Relaxed structures: Au(111) on BaO-ended BaSnO3(001) (cubic perovskite structure)

The metal film is strained to fit the substrate, and the learned potential PET-MAD placed it. DFT then relaxed the substrate's upper half and the film's two nearest planes, with the rest of the film rigid.

The substrate's slab alone (14 Ba, 42 O and 14 Sn atoms), relaxed in r2SCAN+rVV10:
70
Lattice="4.1183 4.1183 0 -12.3549 16.4732 0 0 0 27.4557" pbc="T T F"
O 0 2.059 5.5
Sn 2.059 2.059 5.517
O -2.059 4.118 5.5
O 2.06 4.118 5.5
O -4.118 6.177 5.5
Sn -2.059 6.177 5.517
O 0 6.177 5.5
Sn 2.059 6.177 5.517
O -6.177 8.236 5.5
O -2.059 8.236 5.5
Sn -6.177 10.295 5.517
O -4.118 10.295 5.5
Sn -2.059 10.295 5.517
O -6.177 12.354 5.5
Sn -10.296 14.414 5.517
O -8.236 14.414 5.5
Sn -6.177 14.414 5.517
O -4.118 14.414 5.5
O -10.295 16.473 5.5
O -6.177 16.473 5.5
O -8.236 18.532 5.5
Ba 0 0 7.528
O 2.059 2.059 7.528
Ba 0 4.118 7.528
O -2.059 6.177 7.528
O 2.059 6.177 7.528
Ba -4.118 8.237 7.528
Ba 0 8.237 7.528
O -6.178 10.296 7.528
O -2.059 10.296 7.528
Ba -8.237 12.355 7.528
Ba -4.118 12.355 7.528
O -10.296 14.414 7.528
O -6.178 14.414 7.528
Ba -8.237 16.473 7.528
O 0 2.059 9.592
Sn 2.059 2.059 9.621
O -2.059 4.118 9.592
O 2.059 4.118 9.592
O -4.118 6.177 9.592
Sn -2.059 6.177 9.621
O 0 6.177 9.592
Sn 2.059 6.177 9.621
O -6.178 8.236 9.592
O -2.059 8.236 9.592
Sn -6.178 10.296 9.621
O -4.118 10.296 9.592
Sn -2.059 10.296 9.621
O -6.178 12.355 9.592
Sn -10.296 14.414 9.621
O -8.237 14.414 9.592
Sn -6.178 14.414 9.621
O -4.118 14.414 9.592
O -10.296 16.473 9.592
O -6.177 16.473 9.592
O -8.237 18.532 9.592
Ba 0 0 11.535
Ba 0 4.118 11.535
Ba -4.119 8.236 11.535
Ba 0 8.236 11.535
Ba -8.237 12.354 11.535
Ba -4.119 12.354 11.535
Ba -8.237 16.473 11.535
O 2.059 2.059 11.656
O -2.059 6.178 11.656
O 2.059 6.178 11.656
O -6.177 10.296 11.656
O -2.059 10.296 11.656
O -10.296 14.414 11.656
O -6.177 14.414 11.656

The strained film alone (64 Au atoms), relaxed in r2SCAN+rVV10:
64
Lattice="4.1183 4.1183 0 -12.3549 16.4732 0 0 0 27.4557" pbc="T T F"
Au -0.22 0.948 13.949
Au 1.839 3.008 13.949
Au -0.992 3.78 13.949
Au 1.067 5.839 13.949
Au -1.764 6.611 13.949
Au -4.596 7.383 13.949
Au 0.295 8.67 13.949
Au -2.536 9.442 13.949
Au -5.368 10.214 13.949
Au -8.199 10.987 13.949
Au -3.309 12.274 13.949
Au -6.14 13.046 13.949
Au -8.971 13.818 13.949
Au -6.912 15.877 13.949
Au -9.743 16.649 13.949
Au -7.684 18.709 13.949
Au 0.208 2.583 16.296
Au 2.267 4.642 16.296
Au -0.564 5.414 16.296
Au -3.395 6.186 16.296
Au 1.495 7.473 16.296
Au -1.336 8.245 16.296
Au -4.168 9.017 16.296
Au -6.999 9.79 16.296
Au -2.108 11.077 16.296
Au -4.94 11.849 16.296
Au -7.771 12.621 16.296
Au -5.712 14.68 16.296
Au -8.543 15.452 16.296
Au -11.375 16.224 16.296
Au -6.484 17.511 16.296
Au -9.315 18.284 16.296
Au -1.419 2.164 18.596
Au 0.64 4.223 18.596
Au -2.191 4.995 18.596
Au -0.132 7.054 18.596
Au -2.963 7.827 18.596
Au -5.795 8.599 18.596
Au -0.904 9.886 18.596
Au -3.735 10.658 18.596
Au -6.567 11.43 18.596
Au -4.508 13.489 18.596
Au -7.339 14.261 18.596
Au -10.17 15.034 18.596
Au -5.28 16.321 18.596
Au -8.111 17.093 18.596
Au -10.942 17.865 18.596
Au -8.883 19.924 18.596
Au -0.218 0.963 20.963
Au 1.841 3.022 20.963
Au -0.99 3.794 20.963
Au 1.069 5.853 20.963
Au -1.762 6.625 20.963
Au -4.593 7.398 20.963
Au 0.297 8.685 20.963
Au -2.534 9.457 20.963
Au -5.365 10.229 20.963
Au -8.197 11.001 20.963
Au -3.306 12.288 20.963
Au -6.138 13.06 20.963
Au -8.969 13.832 20.963
Au -6.91 15.892 20.963
Au -9.741 16.664 20.963
Au -7.682 18.723 20.963
